Relaxed point defects in In4Al3N7 (P3)

Each is one defect in a periodic cell, named by the atoms that it adds and removes. Nearby atoms may have rearranged, and its site needn't be the most stable one. Unless it was free, the lattice is the bulk crystal's, which may come from another functional.

One N vacancy (Al18In24N41, charge +3), loosely relaxed in r2SCAN+rVV10:
83
Lattice="8.8441 0 -5.3767 -4.4221 7.6592 -5.3767 4.4221 7.6592 5.3767" pbc="T T T"
In 5.041 5.834 -8.053
In 2.544 8.025 -8.074
In 5.657 9.082 -8.106
N 7.7 3.419 -6.184
N 2.029 4.959 -6.182
N -0.918 6.867 -6.161
N 7.927 6.912 -6.184
N 3.352 11.088 -6.16
N 6.447 12.654 -6.182
N 5.018 5.97 -5.893
N 2.698 7.973 -5.897
N 5.58 8.978 -5.927
Al 8.199 1.77 -5.376
In 0.052 5.093 -5.37
In 8.806 5.062 -5.368
Al 3.209 6.216 -5.376
Al -2.578 7.324 -5.371
Al 6.258 7.295 -5.363
In 0.611 8.19 -5.432
Al 3.787 9.425 -5.37
In 6.618 10.72 -5.387
Al 7.61 13.909 -5.361
In 5.79 4.018 -5.334
N 8.153 1.982 -3.493
N 3.05 6.072 -3.493
N -2.38 7.244 -3.495
N 6.463 7.267 -3.489
N 3.76 9.637 -3.494
N 7.483 13.747 -3.487
N 9.308 8.207 -3.296
N 6.878 10.811 -3.298
N 10.345 11.616 -3.299
N 4.893 0.548 -3.173
N 2.45 3.149 -3.174
N 5.922 3.962 -3.174
N -0.007 5.098 -3.176
N 8.839 5.114 -3.174
N 0.493 8.175 -3.201
In -0.001 10.213 -3.162
N -2.01 10.804 -3.202
N 1.517 11.656 -3.202
N 4.431 12.765 -3.175
Al -1.151 3.612 -2.694
Al 7.699 3.627 -2.672
Al 1.851 4.857 -2.674
Al 10.695 4.867 -2.699
In 5.044 5.85 -2.699
Al -0.72 6.83 -2.7
Al 8.122 6.848 -2.693
In 2.571 8.019 -2.73
In 5.693 9.109 -2.677
In 8.843 10.211 -2.702
Al 3.288 11.281 -2.698
Al 6.291 12.519 -2.694
Al 3.711 14.497 -2.674
In 4.421 2.554 -2.604
N 1.981 5.021 -0.784
N 7.953 6.935 -0.805
N 3.309 11.066 -0.806
N 2.696 8.004 -0.55
N 8.841 10.212 -0.586
N 0.561 13.657 -0.552
N 1.131 1.335 -0.521
N 5.007 6.011 -0.522
N 11.502 7.986 -0.515
N 5.583 9.022 -0.517
N 4.419 2.554 -0.378
In 2.362 3.034 -0.055
In 5.864 4.095 -0.055
In 8.826 5.157 0.008
Al 3.205 6.227 0.006
Al 6.273 7.33 0
In 0.669 8.024 -0.01
In 9.426 8.292 0.043
Al 3.814 9.43 0.015
In 6.888 10.665 0.042
In 1.551 11.888 -0.011
N 3.039 6.098 1.883
N 6.481 7.266 1.883
N 3.74 9.623 1.89
In 5.034 5.878 2.646
In 2.53 8.035 2.702
In 5.675 9.103 2.679

One N vacancy (Al18In24N41, charge +1), loosely relaxed in r2SCAN+rVV10:
83
Lattice="8.8441 0 -5.3767 -4.4221 7.6592 -5.3767 4.4221 7.6592 5.3767" pbc="T T T"
In 5.049 5.823 -8.091
In 2.54 8.024 -8.062
In 5.662 9.097 -8.088
N 7.729 3.435 -6.185
N 2 4.98 -6.183
N -0.903 6.902 -6.167
N 7.948 6.943 -6.172
N 3.316 11.086 -6.168
N 6.456 12.622 -6.173
N 5.009 5.984 -5.916
N 2.701 7.991 -5.889
N 5.609 9.015 -5.906
Al 8.216 1.775 -5.383
In 5.817 4.045 -5.363
Al 3.195 6.228 -5.381
Al -2.576 7.289 -5.371
Al 6.262 7.307 -5.379
In 0.597 8.265 -5.396
Al 3.818 9.445 -5.372
In 6.95 10.656 -5.428
In 4.433 12.754 -5.379
Al 7.617 13.899 -5.379
N 8.156 1.979 -3.495
N 3.05 6.075 -3.493
N -2.377 7.253 -3.488
N 6.461 7.258 -3.495
N 3.748 9.634 -3.489
N 7.475 13.75 -3.495
N 9.299 8.22 -3.28
N 6.89 10.814 -3.28
N 10.341 11.601 -3.283
N 4.902 0.529 -3.213
N 2.43 3.15 -3.214
N 5.934 3.979 -3.215
N -0.008 5.111 -3.176
N 8.85 5.11 -3.175
N 0.476 8.204 -3.212
N -1.978 10.801 -3.209
N 1.498 11.63 -3.212
N 4.419 12.757 -3.176
In 4.421 2.553 -2.702
Al -1.153 3.621 -2.701
Al 7.693 3.631 -2.679
Al 1.852 4.849 -2.679
Al 10.703 4.853 -2.685
In 5.045 5.846 -2.685
Al -0.713 6.844 -2.686
Al 8.132 6.847 -2.7
In 2.552 8.017 -2.71
In 5.695 9.12 -2.714
In 0 10.212 -2.729
Al 3.271 11.281 -2.686
Al 6.283 12.51 -2.7
Al 3.718 14.499 -2.678
In 8.843 10.212 -2.636
N 2.004 4.989 -0.79
N 7.951 6.904 -0.807
N 3.276 11.073 -0.797
N 4.419 2.553 -0.551
N 1.147 1.325 -0.511
N 4.993 6.001 -0.511
N 2.651 8.01 -0.527
N 11.52 7.986 -0.54
N 5.575 9.006 -0.54
N 8.842 10.212 -0.518
N 0.581 13.609 -0.528
In 0.56 8.354 -0.051
In 1.328 11.626 -0.054
In 2.434 3.009 -0.018
In 5.809 4.044 -0.02
In 0.001 5.122 -0.003
Al 3.175 6.244 0.005
Al 6.271 7.314 -0.005
In 9.437 8.255 0.015
Al 3.804 9.43 -0.003
In 6.85 10.676 0.013
In 4.403 12.758 -0.003
N 3.046 6.088 1.888
N 6.479 7.266 1.883
N 3.748 9.627 1.882
In 5.045 5.864 2.665
In 2.518 8.033 2.662
In 5.678 9.107 2.692

One N vacancy (Al18In24N41, charge -1), loosely relaxed in r2SCAN+rVV10:
83
Lattice="8.8441 0 -5.3767 -4.4221 7.6592 -5.3767 4.4221 7.6592 5.3767" pbc="T T T"
In 5.038 5.839 -8.081
In 2.556 8.036 -8.073
In 5.713 9.122 -8.034
N 7.749 3.424 -6.166
N 1.962 5.023 -6.159
N -0.93 6.898 -6.194
N 7.929 6.877 -6.198
N 3.321 11.087 -6.174
N 6.402 12.697 -6.177
N 4.999 6.005 -5.907
N 2.744 8.009 -5.911
N 5.676 9.074 -5.849
In 0.614 8.24 -5.453
Al 8.239 1.781 -5.375
In 5.83 4.059 -5.397
Al 3.192 6.246 -5.371
Al -2.581 7.316 -5.38
Al 6.28 7.32 -5.379
Al 3.853 9.46 -5.366
Al 7.602 13.923 -5.387
In 7.067 10.782 -5.334
N 8.199 1.979 -3.485
N 3.069 6.059 -3.489
N -2.384 7.261 -3.492
N 6.459 7.256 -3.493
N 3.724 9.635 -3.482
N 7.456 13.746 -3.498
N 9.292 8.228 -3.363
N 2.43 3.143 -3.25
N 0.489 8.092 -3.338
N 4.904 0.516 -3.223
N 5.954 3.969 -3.243
N -0.001 5.072 -3.171
N 8.863 5.11 -3.181
N -1.905 10.803 -3.178
N 6.833 10.819 -3.157
N 1.464 11.596 -3.208
N 10.357 11.624 -3.201
N 4.386 12.751 -3.167
In 4.422 2.555 -2.745
Al -1.147 3.606 -2.677
Al 7.708 3.631 -2.685
Al 1.862 4.833 -2.686
Al 10.719 4.848 -2.675
In 5.06 5.828 -2.685
Al -0.716 6.803 -2.711
Al 8.145 6.86 -2.729
In 2.528 7.999 -2.709
In 5.666 9.111 -2.707
In 8.83 10.217 -2.661
Al 3.228 11.272 -2.658
Al 6.249 12.528 -2.669
Al 3.699 14.496 -2.69
In 0.06 10.074 -2.574
N 2.031 4.967 -0.795
N 7.939 6.931 -0.834
N 3.186 11.077 -0.761
N 4.433 2.531 -0.609
N 1.167 1.355 -0.516
N 5.019 5.969 -0.511
N 2.707 7.965 -0.533
N 11.519 8.016 -0.545
N 5.553 9.011 -0.526
N 8.84 10.222 -0.523
N 0.562 13.688 -0.542
In 0.564 8.381 -0.19
In 2.483 3.001 0.024
In 5.804 4 0.004
In 0.022 5.115 -0.01
In 8.832 5.111 -0.004
Al 3.203 6.224 0.002
Al 6.26 7.318 -0.016
In 9.434 8.264 0
Al 3.776 9.43 0.001
In 6.836 10.692 -0.03
In 1.16 11.639 0.017
In 4.346 12.754 0.007
N 3.051 6.083 1.883
N 6.469 7.264 1.868
N 3.741 9.62 1.888
In 2.498 8.024 2.64
In 5.047 5.84 2.674
In 5.679 9.109 2.687

One N vacancy (Al18In24N41, atomic moments summing to 0.6 μB), loosely relaxed in r2SCAN+rVV10:
83
Lattice="8.8441 0 -5.3767 -4.4221 7.6592 -5.3767 4.4221 7.6592 5.3767" pbc="T T T"
In 5.038 5.827 -8.091
In 2.54 8.031 -8.067
In 5.681 9.109 -8.065
N 7.73 3.43 -6.18
N 1.979 4.997 -6.174
N -0.919 6.901 -6.181
N 7.932 6.912 -6.185
N 3.313 11.087 -6.17
N 6.42 12.663 -6.175
N 4.999 5.994 -5.915
N 2.715 8.001 -5.899
N 5.635 9.047 -5.881
Al 8.22 1.778 -5.38
In 5.816 4.052 -5.377
Al 3.188 6.237 -5.379
Al -2.581 7.303 -5.375
Al 6.263 7.316 -5.382
In 0.6 8.253 -5.418
Al 3.83 9.454 -5.369
In 7 10.718 -5.394
Al 7.604 13.911 -5.382
N 8.169 1.981 -3.491
N 3.051 6.069 -3.493
N -2.386 7.257 -3.49
N 6.453 7.259 -3.496
N 3.732 9.637 -3.486
N 7.46 13.751 -3.496
N 0.475 8.155 -3.266
N 9.29 8.221 -3.326
N 10.342 11.609 -3.258
N 4.896 0.524 -3.221
N 2.425 3.148 -3.228
N 5.937 3.976 -3.226
N -0.011 5.094 -3.176
N 8.849 5.11 -3.181
N -1.948 10.804 -3.19
N 6.858 10.817 -3.233
N 1.476 11.613 -3.206
N 4.398 12.754 -3.172
In 4.417 2.553 -2.719
Al -1.158 3.613 -2.694
Al 7.695 3.632 -2.681
Al 1.85 4.844 -2.682
Al 10.702 4.853 -2.68
In 5.045 5.84 -2.685
Al -0.721 6.825 -2.697
Al 8.132 6.853 -2.717
In 2.536 8.012 -2.708
In 5.677 9.118 -2.71
In 8.831 10.212 -2.655
Al 3.248 11.277 -2.672
Al 6.262 12.519 -2.689
Al 3.704 14.498 -2.685
In 0.022 10.149 -2.643
N 2.01 4.979 -0.793
N 7.937 6.917 -0.824
N 3.226 11.075 -0.779
N 4.421 2.543 -0.575
N 1.151 1.34 -0.512
N 4.999 5.985 -0.511
N 2.679 7.985 -0.531
N 11.516 8 -0.544
N 5.561 9.009 -0.534
N 8.836 10.216 -0.527
N 0.567 13.649 -0.535
In 0.561 8.368 -0.125
In 2.452 3.007 0.004
In 5.803 4.026 -0.006
In 0.002 5.119 -0.009
In 8.837 5.106 -0.003
Al 3.184 6.232 0.004
Al 6.26 7.316 -0.011
In 9.43 8.257 0.003
Al 3.787 9.43 -0.002
In 6.84 10.683 -0.003
In 1.237 11.627 -0.034
In 4.372 12.756 -0.001
N 3.042 6.085 1.885
N 6.467 7.266 1.876
N 3.741 9.623 1.883
In 5.04 5.854 2.669
In 2.503 8.029 2.651
In 5.674 9.108 2.691

One N vacancy (Al18In24N41, charge +2, atomic moments summing to 0.6 μB), loosely relaxed in r2SCAN+rVV10:
83
Lattice="8.8441 0 -5.3767 -4.4221 7.6592 -5.3767 4.4221 7.6592 5.3767" pbc="T T T"
In 5.048 5.826 -8.074
In 2.547 8.026 -8.071
In 5.658 9.089 -8.091
N 7.719 3.434 -6.178
N 2.007 4.969 -6.176
N -0.912 6.881 -6.165
N 7.939 6.938 -6.179
N 3.338 11.088 -6.166
N 6.46 12.631 -6.179
N 5.015 5.973 -5.903
N 2.713 7.984 -5.898
N 5.603 9.001 -5.913
Al 8.206 1.773 -5.379
In 8.827 5.113 -5.372
Al 3.202 6.221 -5.379
Al -2.577 7.294 -5.368
Al 6.26 7.301 -5.37
In 0.617 8.205 -5.433
Al 3.813 9.441 -5.369
In 6.84 10.675 -5.414
In 4.435 12.772 -5.372
Al 7.613 13.904 -5.369
In 5.806 4.029 -5.338
N 8.156 1.982 -3.495
N 3.049 6.074 -3.494
N -2.378 7.251 -3.489
N 6.462 7.263 -3.489
N 3.753 9.635 -3.49
N 7.479 13.749 -3.489
N 9.301 8.214 -3.281
N 6.885 10.814 -3.282
N 10.344 11.606 -3.283
N 4.897 0.541 -3.178
N 2.442 3.148 -3.179
N 5.925 3.969 -3.18
N -0.009 5.103 -3.175
N 8.844 5.114 -3.174
N 0.491 8.176 -3.22
N -2.008 10.804 -3.219
N 1.516 11.655 -3.22
N 4.428 12.761 -3.174
In 0 10.212 -3.084
Al -1.152 3.617 -2.694
Al 7.7 3.63 -2.676
Al 1.849 4.856 -2.676
Al 10.699 4.861 -2.693
In 5.041 5.853 -2.695
Al -0.717 6.837 -2.694
Al 8.128 6.848 -2.692
In 2.564 8.018 -2.714
In 5.694 9.119 -2.697
In 8.844 10.212 -2.654
Al 3.281 11.281 -2.694
Al 6.287 12.514 -2.693
Al 3.713 14.494 -2.675
In 4.421 2.553 -2.629
N 1.99 5.008 -0.789
N 7.956 6.912 -0.799
N 3.283 11.066 -0.803
N 1.133 1.316 -0.521
N 4.991 6.017 -0.521
N 2.666 8.012 -0.536
N 11.506 7.987 -0.525
N 5.582 9.017 -0.526
N 8.842 10.212 -0.54
N 0.569 13.624 -0.536
N 4.419 2.554 -0.419
In 2.371 3.021 -0.055
In 5.851 4.093 -0.056
Al 3.179 6.241 0.009
Al 6.272 7.322 -0.002
In 0.597 8.245 -0.037
In 9.427 8.274 0.041
Al 3.809 9.431 0.006
In 6.87 10.673 0.04
In 1.401 11.714 -0.038
In 4.419 12.747 0.004
N 3.044 6.092 1.888
N 6.48 7.264 1.883
N 3.744 9.624 1.887
In 5.039 5.872 2.662
In 2.52 8.033 2.68
In 5.674 9.099 2.682
